Relaxed structures: Cmc21 Ge2ON2(110) on 4H SiC(11-20)

2 cells of Ge2ON2(110) on 1 of SiC(11-20), with [1-10] along [1-100]; the film is strained by −1.5% and −2.6% in the plane and +1.4% along its normal. The learned potential PET-MAD placed the film on the substrate, for up to three pairs of terminations. DFT then relaxed up to 6 Å on each side of the interface, with the rest of the substrate held and the rest of the film rigid, and the same atoms of each slab alone.

The interface (48 C, 32 Ge, 32 N, 16 O and 48 Si atoms), relaxed in r2SCAN+rVV10:
176
Lattice="5.3243 0 0 0 10.0628 0 0 0 50.4" pbc="T T F"
C 2.645 1.851 6.922
C 2.679 6.88 6.926
C 0.902 4.351 7.004
C 4.418 9.383 7.005
Si 2.85 0.123 7.164
Si 1.081 2.62 7.191
Si 2.468 5.153 7.167
Si 4.242 7.652 7.193
Si 3.545 2.509 8.413
Si 5.302 5.022 8.439
Si 1.777 7.544 8.414
Si 0.018 10.053 8.441
C 5.302 1.866 8.46
C 3.55 4.388 8.458
C 0.02 6.898 8.46
C 1.769 9.423 8.457
C 2.665 1.886 9.998
Si 0.885 2.518 10.028
C 0.871 4.41 10.01
Si 2.649 5.029 10.025
C 2.658 6.919 9.997
Si 4.438 7.549 10.029
C 4.45 9.441 10.013
Si 2.672 10.06 10.025
C 5.322 1.882 11.549
Si 3.547 2.513 11.542
C 3.547 4.406 11.546
Si 5.322 5.027 11.549
C 0.002 6.913 11.549
Si 1.776 7.545 11.543
C 1.777 9.437 11.546
Si 0.002 10.059 11.549
C 2.662 1.884 13.083
Si 0.887 2.515 13.083
C 0.887 4.407 13.083
Si 2.662 5.03 13.083
C 2.662 6.916 13.083
Si 4.437 7.546 13.083
C 4.437 9.438 13.083
Si 2.662 10.062 13.083
C 0 1.884 14.62
Si 3.549 2.515 14.62
C 3.549 4.407 14.62
Si 0 5.03 14.62
C 0 6.916 14.62
Si 1.775 7.546 14.62
C 1.775 9.438 14.62
Si 0 10.062 14.62
C 2.662 1.884 16.157
Si 0.887 2.515 16.157
C 0.887 4.407 16.157
Si 2.662 5.03 16.157
C 2.662 6.916 16.157
Si 4.437 7.546 16.157
C 4.437 9.438 16.157
Si 2.662 10.062 16.157
C 0 1.884 17.694
Si 3.549 2.515 17.694
C 3.549 4.407 17.694
Si 0 5.03 17.694
C 0 6.916 17.694
Si 1.775 7.546 17.694
C 1.775 9.438 17.694
Si 0 10.062 17.694
C 2.659 1.884 19.232
Si 0.883 2.513 19.233
C 0.879 4.405 19.248
Si 2.655 5.031 19.227
C 2.662 6.914 19.234
Si 4.439 7.539 19.236
C 4.443 9.435 19.24
Si 2.669 10.062 19.219
Si 0.026 0.009 20.762
C 5.322 1.892 20.758
Si 3.543 2.51 20.773
C 3.53 4.404 20.77
Si 5.306 5.038 20.786
C 5.318 6.919 20.765
Si 1.774 7.536 20.777
C 1.794 9.434 20.752
Si 2.72 0.011 22.244
C 2.637 1.883 22.316
Si 2.618 5.038 22.275
C 2.662 6.913 22.333
C 4.462 9.409 22.332
Si 0.851 2.497 22.351
C 0.848 4.391 22.375
Si 4.451 7.517 22.354
Si 0.12 0.115 23.709
C 1.828 9.427 23.724
C 5.273 1.872 23.801
Si 3.583 2.476 23.829
C 3.499 4.382 23.821
Si 5.23 5.151 23.83
C 0.007 6.927 23.827
Si 1.701 7.547 23.843
N 2.752 1.938 25.329
Ge 2.535 5.125 25.288
N 2.45 6.934 25.349
Ge 2.224 0.198 25.374
O 0.68 4.69 25.488
O 0.44 9.834 25.736
N 3.194 9.478 26.714
N 3.345 4.492 26.803
Ge 3.166 7.659 26.836
Ge 3.238 2.676 26.912
Ge 5.013 5.19 27.054
Ge 4.792 0.16 27.165
N 4.824 6.969 27.298
N 4.814 1.941 27.412
O 2.206 2.165 28.238
O 2.213 7.231 28.269
Ge 0.587 2.665 28.644
N 0.352 4.471 28.6
Ge 0.559 7.685 28.61
N 0.235 9.472 28.626
Ge 5.258 0.149 30.261
N 0.223 1.941 30.274
Ge 5.258 5.181 30.261
N 0.212 6.97 30.263
O 3.619 4.734 30.671
O 3.619 9.765 30.671
N 0.983 4.454 31.561
N 0.983 9.486 31.561
Ge 0.843 2.666 31.817
Ge 0.843 7.698 31.817
Ge 2.59 0.157 32.017
Ge 2.59 5.189 32.017
N 2.453 1.941 32.274
N 2.453 6.972 32.274
O 5.161 2.222 33.185
O 5.161 7.253 33.185
Ge 3.508 2.67 33.572
N 3.196 4.454 33.577
Ge 3.508 7.702 33.572
N 3.196 9.485 33.577
Ge 2.876 0.149 35.221
N 3.169 1.94 35.214
Ge 2.876 5.181 35.221
N 3.169 6.971 35.214
O 1.237 4.734 35.63
O 1.237 9.765 35.63
N 3.925 4.454 36.52
N 3.925 9.486 36.52
Ge 3.785 2.666 36.777
Ge 3.785 7.698 36.777
Ge 0.207 0.157 36.976
Ge 0.207 5.189 36.976
N 0.071 1.941 37.234
N 0.071 6.972 37.234
O 2.779 2.222 38.144
O 2.779 7.253 38.144
Ge 1.126 2.67 38.531
N 0.813 4.454 38.537
Ge 1.126 7.702 38.531
N 0.813 9.485 38.537
Ge 0.419 0.147 40.166
N 0.741 1.939 40.164
Ge 0.419 5.179 40.166
N 0.741 6.97 40.164
O 4.077 4.775 40.514
O 4.077 9.807 40.514
N 1.471 4.454 41.476
N 1.471 9.486 41.476
Ge 1.381 2.665 41.705
Ge 1.381 7.696 41.705
Ge 3.107 0.12 41.965
Ge 3.107 5.151 41.965
N 2.972 1.923 42.148
N 2.972 6.954 42.148
O 0.36 2.147 43.081
Ge 4.12 2.881 43.103
O 0.36 7.178 43.081
Ge 4.12 7.912 43.103
N 3.788 4.515 43.502
N 3.788 9.546 43.502

The strained slab of Cmc21 Ge2ON2(110) alone (32 Ge, 32 N and 16 O atoms), relaxed in r2SCAN+rVV10:
80
Lattice="5.3243 0 0 0 10.0628 0 0 0 32" pbc="T T F"
N 2.517 1.984 6.887
N 2.517 7.016 6.887
Ge 2.198 0.341 7.277
O 0.643 4.617 7.321
Ge 2.198 5.372 7.277
O 0.643 9.649 7.321
N 3.356 4.412 8.234
N 3.356 9.444 8.233
Ge 3.219 2.611 8.418
Ge 3.219 7.643 8.418
Ge 4.945 0.123 8.688
Ge 4.945 5.154 8.688
N 4.854 1.91 8.912
N 4.854 6.942 8.912
O 2.253 2.235 9.874
O 2.252 7.266 9.874
Ge 0.584 2.634 10.222
N 0.258 4.425 10.226
Ge 0.584 7.665 10.222
N 0.258 9.456 10.226
Ge 5.215 0.123 11.862
N 0.196 1.911 11.856
Ge 5.215 5.154 11.862
N 0.196 6.942 11.856
O 3.576 4.708 12.272
O 3.576 9.739 12.272
N 0.94 4.428 13.162
N 0.94 9.459 13.162
Ge 0.799 2.64 13.419
Ge 0.799 7.671 13.419
Ge 2.546 0.131 13.618
Ge 2.546 5.162 13.618
N 2.41 1.915 13.876
N 2.41 6.946 13.876
O 5.118 2.196 14.786
O 5.118 7.227 14.786
Ge 3.465 2.644 15.173
N 3.152 4.427 15.179
Ge 3.465 7.675 15.173
N 3.152 9.459 15.179
Ge 2.832 0.123 16.822
N 3.126 1.913 16.816
Ge 2.832 5.154 16.822
N 3.126 6.944 16.816
O 1.194 4.708 17.232
O 1.194 9.739 17.232
N 3.882 4.428 18.122
N 3.882 9.459 18.122
Ge 3.741 2.64 18.378
Ge 3.741 7.671 18.378
Ge 0.164 0.131 18.577
Ge 0.164 5.162 18.577
N 0.027 1.915 18.835
N 0.027 6.946 18.835
O 2.735 2.196 19.745
O 2.735 7.227 19.745
Ge 1.082 2.644 20.132
N 0.77 4.427 20.138
Ge 1.082 7.675 20.132
N 0.77 9.459 20.138
Ge 0.376 0.121 21.767
N 0.698 1.912 21.765
Ge 0.376 5.152 21.767
N 0.698 6.944 21.765
O 4.034 4.749 22.116
O 4.034 9.78 22.116
N 1.427 4.428 23.077
N 1.427 9.459 23.077
Ge 1.337 2.638 23.306
Ge 1.337 7.67 23.306
Ge 3.063 0.093 23.567
Ge 3.063 5.125 23.567
N 2.929 1.896 23.749
N 2.929 6.928 23.749
O 0.316 2.121 24.682
Ge 4.076 2.854 24.704
O 0.316 7.152 24.682
Ge 4.076 7.885 24.704
N 3.744 4.488 25.103
N 3.744 9.52 25.103
